Relaxed structures: P63mc BeO(10-10) on Cmc21 Ge2ON2(010)

4 cells of BeO(10-10) on 1 of Ge2ON2(010), with [1-21-3] along [001]; the film is strained by +3.6% and −2.3% in the plane and +0.0% along its normal. The learned potential PET-MAD placed the film on the substrate, for up to three pairs of terminations. DFT then relaxed up to 6 Å on each side of the interface, with the rest of the substrate held and the rest of the film rigid, and the same atoms of each slab alone.

The strained slab of P63mc BeO(10-10) alone (56 Be and 56 O atoms), relaxed in r2SCAN+rVV10:
112
Lattice="5.1091 0 0 0 9.3015 0 0 0 28" pbc="T T F"
O 3.999 1.366 6.674
O 0.168 3.692 6.674
O 1.445 6.017 6.674
O 2.722 8.342 6.674
Be 0.158 0.587 6.887
Be 1.436 2.912 6.887
Be 2.713 5.238 6.888
Be 3.99 7.563 6.887
Be 2.857 0.492 7.298
Be 4.134 2.818 7.297
Be 0.302 5.143 7.298
Be 1.579 7.469 7.298
O 1.417 1.395 7.363
O 2.694 3.721 7.364
O 3.972 6.046 7.364
O 0.14 8.372 7.363
O 3.335 0.22 8.964
Be 0.918 1.68 8.994
O 4.612 2.546 8.964
Be 2.195 4.005 8.994
O 0.781 4.872 8.964
Be 3.473 6.33 8.994
O 2.058 7.197 8.964
Be 4.75 8.656 8.994
O 0.778 0.227 9.731
Be 3.498 1.66 9.718
O 2.055 2.552 9.731
Be 4.775 3.986 9.718
O 3.333 4.878 9.731
Be 0.944 6.311 9.718
O 4.61 7.203 9.731
Be 2.22 8.636 9.718
Be 0.292 0.508 11.285
O 3.969 1.386 11.277
Be 1.569 2.834 11.285
O 0.137 3.711 11.277
Be 2.847 5.159 11.285
O 1.414 6.036 11.277
Be 4.124 7.484 11.285
O 2.692 8.362 11.277
Be 2.847 0.508 12.059
O 1.415 1.386 12.068
Be 4.124 2.834 12.059
O 2.692 3.711 12.068
Be 0.292 5.159 12.059
O 3.969 6.037 12.068
Be 1.57 7.484 12.059
O 0.138 8.362 12.068
O 3.33 0.223 13.605
Be 0.931 1.671 13.613
O 4.608 2.548 13.605
Be 2.208 3.996 13.613
O 0.776 4.874 13.605
Be 3.485 6.322 13.613
O 2.053 7.199 13.605
Be 4.763 8.647 13.613
O 0.776 0.224 14.396
Be 3.486 1.671 14.388
O 2.053 2.549 14.396
Be 4.763 3.996 14.388
O 3.331 4.874 14.396
Be 0.931 6.322 14.388
O 4.608 7.2 14.396
Be 2.208 8.647 14.388
Be 0.292 0.508 15.941
O 3.969 1.386 15.933
Be 1.569 2.834 15.941
O 0.137 3.711 15.933
Be 2.847 5.159 15.941
O 1.414 6.036 15.933
Be 4.124 7.484 15.941
O 2.692 8.362 15.933
Be 2.847 0.508 16.716
O 1.415 1.386 16.724
Be 4.124 2.834 16.716
O 2.692 3.711 16.724
Be 0.292 5.159 16.716
O 3.969 6.037 16.724
Be 1.57 7.484 16.716
O 0.138 8.362 16.724
O 3.335 0.226 18.264
Be 0.942 1.661 18.277
O 4.613 2.551 18.264
Be 2.219 3.986 18.277
O 0.781 4.877 18.264
Be 3.497 6.312 18.277
O 2.058 7.202 18.264
Be 4.774 8.637 18.277
O 0.782 0.219 19.033
Be 3.474 1.68 18.996
O 2.06 2.544 19.033
Be 4.751 4.005 18.996
O 3.337 4.87 19.033
Be 0.919 6.331 18.996
O 4.614 7.195 19.033
Be 2.197 8.656 18.996
O 3.978 1.393 20.623
O 0.147 3.718 20.623
O 1.424 6.043 20.623
O 2.701 8.369 20.623
Be 0.306 0.492 20.686
Be 1.583 2.817 20.686
Be 2.86 5.143 20.686
Be 4.138 7.468 20.686
Be 2.716 0.587 21.092
Be 3.994 2.912 21.092
Be 0.162 5.238 21.092
Be 1.439 7.563 21.092
O 1.447 1.366 21.317
O 2.724 3.692 21.317
O 4.002 6.017 21.317
O 0.17 8.342 21.317

The interface (56 Be, 28 Ge, 28 N and 70 O atoms), relaxed in r2SCAN+rVV10:
182
Lattice="5.1091 0 0 0 9.3015 0 0 0 50.4" pbc="T T F"
O 3.156 0.003 7.221
N 0.742 1.792 7.854
N 0.745 7.508 7.857
Ge 2.404 1.405 8.015
Ge 2.405 7.902 8.014
N 3.365 1.955 9.398
N 3.366 7.345 9.395
Ge 0.056 1.617 9.517
Ge 0.057 7.69 9.518
O 3.008 4.651 10.103
O 0.296 0.002 10.225
Ge 2.565 6.25 10.65
Ge 2.566 3.051 10.651
N 0.783 2.75 10.775
N 0.782 6.555 10.775
N 3.338 2.751 12.274
N 3.337 6.552 12.272
Ge 0.023 3.03 12.412
Ge 0.021 6.271 12.412
O 0.462 4.651 12.933
O 3.016 0 12.969
Ge 2.571 1.621 13.494
Ge 2.571 7.68 13.494
N 0.777 1.909 13.641
N 0.777 7.392 13.641
N 3.332 1.909 15.135
N 3.332 7.392 15.135
Ge 0.016 1.621 15.282
Ge 0.016 7.68 15.282
O 0.462 0 15.807
O 3.016 4.651 15.843
Ge 2.571 3.03 16.368
Ge 2.571 6.272 16.368
N 0.777 2.742 16.515
N 0.777 6.56 16.515
N 3.332 2.742 18.008
N 3.332 6.56 18.008
Ge 0.016 3.03 18.155
Ge 0.016 6.272 18.155
O 3.016 0 18.716
O 0.462 4.651 18.68
Ge 2.571 1.621 19.241
Ge 2.571 7.68 19.241
N 0.777 1.909 19.388
N 0.777 7.392 19.388
N 3.332 1.909 20.881
N 3.332 7.392 20.881
Ge 0.016 1.621 21.029
Ge 0.016 7.68 21.029
O 0.462 0 21.554
O 3.016 4.651 21.59
Ge 2.502 3.034 22.084
Ge 2.647 6.287 22.148
N 0.704 2.759 22.254
N 0.861 6.595 22.282
N 3.177 2.693 23.715
N 3.517 6.656 23.738
Ge 4.958 3.027 23.865
Ge 0.167 6.253 23.927
O 0.43 4.597 24.414
O 2.983 0.024 24.831
Ge 2.322 1.69 25.048
N 0.5 1.897 25.139
N 1.097 7.216 25.229
Ge 2.875 7.59 25.167
Ge 4.546 1.733 26.627
N 2.911 2.341 26.585
N 3.753 6.984 26.686
Ge 0.332 7.614 26.774
O 0.065 0.074 27.175
Be 3.204 6.696 28.228
O 1.603 7.443 28.298
O 4.702 2.566 28.458
O 0.66 5.043 28.508
Be 1.969 4.259 28.642
O 3.124 0.427 28.705
Be 4.493 9.032 28.68
Be 0.894 1.844 28.88
Be 4.619 4.215 29.112
O 3.186 5.113 29.114
Be 0.664 6.473 29.235
O 4.34 7.448 29.236
Be 3.375 1.841 29.278
O 2.006 2.799 29.338
Be 1.992 8.873 29.292
O 0.628 0.441 29.481
O 5.065 3.914 30.787
Be 2.69 5.401 30.773
O 1.232 6.259 30.782
Be 3.914 7.695 30.822
O 3.812 1.615 30.88
Be 1.41 3.082 30.891
O 2.489 8.54 30.854
Be 0.105 0.724 30.957
Be 2.676 0.713 31.616
Be 3.955 3.06 31.61
O 2.525 3.968 31.61
Be 0.117 5.363 31.582
O 3.794 6.246 31.591
Be 1.377 7.683 31.616
O 5.047 8.56 31.643
O 1.254 1.627 31.653
O 3.15 0.442 33.16
Be 0.75 1.89 33.168
O 4.427 2.767 33.16
Be 2.028 4.215 33.168
O 0.595 5.092 33.16
Be 3.305 6.54 33.168
O 1.873 7.418 33.16
Be 4.582 8.866 33.168
Be 3.305 1.89 33.942
Be 4.582 4.215 33.942
Be 0.75 6.54 33.942
Be 2.028 8.866 33.942
O 0.596 0.442 33.951
O 1.873 2.768 33.951
O 3.15 5.093 33.951
O 4.427 7.418 33.951
Be 0.112 0.727 35.496
O 3.788 1.604 35.488
Be 1.389 3.052 35.496
O 5.066 3.93 35.488
Be 2.666 5.378 35.496
O 1.234 6.255 35.488
Be 3.943 7.703 35.496
O 2.511 8.58 35.488
Be 2.666 0.727 36.271
O 1.234 1.605 36.279
Be 3.944 3.052 36.271
O 2.511 3.93 36.279
Be 0.112 5.378 36.271
O 3.789 6.256 36.279
Be 1.389 7.703 36.271
O 5.066 8.581 36.279
O 3.15 0.442 37.816
Be 0.75 1.89 37.824
O 4.427 2.767 37.816
Be 2.028 4.215 37.824
O 0.595 5.092 37.816
Be 3.305 6.54 37.824
O 1.873 7.418 37.816
Be 4.582 8.866 37.824
O 0.596 0.442 38.607
Be 3.305 1.89 38.599
O 1.873 2.768 38.607
Be 4.582 4.215 38.599
O 3.15 5.093 38.607
Be 0.75 6.54 38.599
O 4.427 7.418 38.607
Be 2.028 8.866 38.599
O 3.793 1.607 40.147
O 5.071 3.933 40.147
O 1.239 6.258 40.147
O 2.516 8.583 40.147
Be 0.123 0.717 40.16
Be 1.4 3.042 40.16
Be 2.678 5.368 40.16
Be 3.955 7.693 40.16
Be 2.655 0.736 40.879
O 1.241 1.6 40.916
Be 3.932 3.061 40.879
O 2.518 3.926 40.916
Be 0.1 5.387 40.879
O 3.795 6.251 40.916
Be 1.378 7.712 40.879
O 5.072 8.576 40.916
O 3.159 0.449 42.506
O 4.437 2.774 42.506
O 0.605 5.099 42.506
O 1.882 7.425 42.506
Be 0.764 1.873 42.569
Be 2.041 4.199 42.569
Be 3.318 6.524 42.569
Be 4.596 8.849 42.569
Be 3.175 1.968 42.975
Be 4.452 4.294 42.975
Be 0.62 6.619 42.975
Be 1.897 8.944 42.975
O 0.628 0.422 43.2
O 1.905 2.748 43.2
O 3.183 5.073 43.2
O 4.46 7.399 43.2
